Relaxed structures from a DFT study of WF6 adsorbed on a free monolayer of WS2

They can include metastable forms and reference structures, such as a clean host or a free molecule. Learned potentials proposed many of the starting structures, and made any amorphous part.

A slab (F6S32W17), relaxed in r2SCAN+rVV10 with the first atom held:
55
Lattice="12.6823 0 0 -6.3411 10.9832 0 0 0 24" pbc="T T F"
S 1.585 0.915 5
S 4.754 0.915 5.002
S 7.923 0.915 5
S 11.095 0.915 4.997
S -0.001 3.662 5
S 3.169 3.661 5.002
S 6.339 3.661 5.002
S 9.51 3.662 5
S -1.587 6.407 5.002
S 1.584 6.406 5.002
S 4.754 6.406 5.002
S 7.925 6.406 5.002
S -3.172 9.152 5.002
S -0.002 9.152 5.002
S 3.168 9.151 5
S 6.341 9.151 5
W 0 1.831 6.56
W 3.169 1.83 6.564
W 6.34 1.83 6.564
W 9.509 1.831 6.56
W -1.587 4.575 6.563
W 1.583 4.576 6.564
W 4.754 4.576 6.565
W 7.925 4.576 6.564
W -3.172 7.322 6.564
W -0.001 7.322 6.564
W 3.169 7.322 6.564
W 6.34 7.322 6.564
W -4.758 10.068 6.562
W -1.587 10.068 6.564
W 1.584 10.068 6.563
W 4.754 10.066 6.56
S 1.582 0.915 8.125
S 4.754 0.915 8.127
S 7.926 0.915 8.126
S 11.095 0.915 8.114
S -0.002 3.659 8.126
S 3.169 3.66 8.127
S 6.34 3.66 8.127
S 9.511 3.659 8.126
S -1.587 6.406 8.126
S 1.584 6.406 8.127
S 4.754 6.407 8.127
S 7.925 6.406 8.127
S -3.173 9.153 8.126
S -0.001 9.153 8.126
S 3.17 9.153 8.125
S 6.339 9.153 8.125
F -0.248 1.616 11.025
F 4.781 10.347 11.008
F 9.829 1.625 11.055
W 11.141 0.853 12.088
F 12.451 0.082 13.123
F 9.852 0.092 13.155
F 11.159 2.338 13.171

A slab (F6S32W17), relaxed in r2SCAN+rVV10 with the first atom held:
55
Lattice="12.6823 0 0 -6.3411 10.9832 0 0 0 24" pbc="T T F"
S 1.585 0.915 5
S 4.758 0.914 5.003
S 7.926 0.914 5.006
S 11.095 0.913 5.003
S 0 3.661 5.004
S 3.171 3.662 5.003
S 6.342 3.66 5.006
S 9.512 3.66 5.006
S -1.585 6.405 5.006
S 1.586 6.406 5.006
S 4.756 6.405 5.006
S 7.926 6.405 5.006
S -3.169 9.15 5.002
S 6.34 9.15 5.003
S 0.001 9.151 5.005
S 3.17 9.151 5.005
W -0.001 1.829 6.563
W 3.172 1.83 6.563
W 6.341 1.829 6.568
W 9.512 1.829 6.567
W -1.585 4.574 6.568
W 1.586 4.574 6.567
W 4.756 4.575 6.568
W 7.927 4.575 6.569
W -3.17 7.32 6.567
W 0 7.32 6.568
W 3.171 7.32 6.568
W 6.342 7.321 6.568
W -4.755 10.065 6.562
W -1.585 10.066 6.566
W 1.586 10.066 6.568
W 4.756 10.067 6.566
S 1.586 0.913 8.116
S 4.754 0.913 8.129
S 7.927 0.914 8.13
S 11.098 0.913 8.128
S 0.001 3.657 8.13
S 3.171 3.659 8.129
S 6.341 3.659 8.131
S 9.512 3.659 8.131
S -1.585 6.405 8.13
S 1.586 6.404 8.13
S 4.757 6.405 8.13
S 7.927 6.406 8.13
S -3.171 9.152 8.127
S -0.001 9.152 8.13
S 3.172 9.152 8.13
S 6.343 9.153 8.129
F 0.172 1.392 11.018
F 2.74 1.836 11.039
F -4.5 10.374 11.03
W 1.575 0.873 12.088
F 1.305 2.349 13.148
F -5.922 10.889 13.139
F 2.977 0.359 13.16
